Relaxed point defects in Lu8Al4C9 (P2/m)

Each is one defect in a periodic cell, named by the atoms that it adds and removes. Nearby atoms may have rearranged, and its site needn't be the most stable one. Unless it was free, the lattice is the bulk crystal's, which may come from another functional.

One interstitial He atom (Al8C18HeLu16, net moment 1 μB), relaxed in r2SCAN with the lattice free:
43
Lattice="0 -6.9407 0 -6.0318 -3.4703 0.0093 6.104 13.8813 -14.6613" pbc="T T T"
C 3.028 5.23 -14.637
He 6.045 6.964 -14.644
C 3.027 8.701 -14.638
Lu 2.074 6.965 -13.16
Lu 2.115 10.435 -13.097
Lu 4.883 5.188 -12.986
Lu 4.883 8.742 -12.986
C 0.958 5.227 -11.772
C 0.959 8.704 -11.771
C 4.008 6.965 -11.713
C 4.002 10.436 -11.68
Lu -0.016 3.495 -10.451
Lu 2.966 5.24 -10.399
Lu -0.005 6.965 -10.423
Lu 2.966 8.691 -10.399
C -1.035 1.758 -8.591
C 1.988 3.495 -8.614
C -1.035 5.231 -8.591
C 1.986 6.965 -8.619
Al -2.034 0.024 -8.152
Al 0.972 1.766 -8.152
Al 0.972 5.224 -8.152
Al -2.027 3.495 -8.148
Al -1.021 -1.704 -6.461
Al 1.978 0.025 -6.465
Al -1.021 1.753 -6.462
Al 1.986 3.495 -6.462
C -2.035 -3.446 -5.995
C 0.986 -1.712 -6.023
C -2.037 0.024 -6
C 0.986 1.761 -6.023
Lu -3.015 -5.172 -4.214
Lu -0.044 -3.446 -4.191
Lu -3.015 -1.72 -4.214
Lu -0.033 0.025 -4.163
C -4.051 -6.916 -2.933
C -4.057 -3.446 -2.901
C -1.007 -5.184 -2.842
C -1.008 -1.707 -2.842
Lu -4.932 -8.61 -1.628
Lu -4.933 -5.224 -1.628
Lu -2.164 -6.916 -1.516
Lu -2.123 -3.446 -1.454
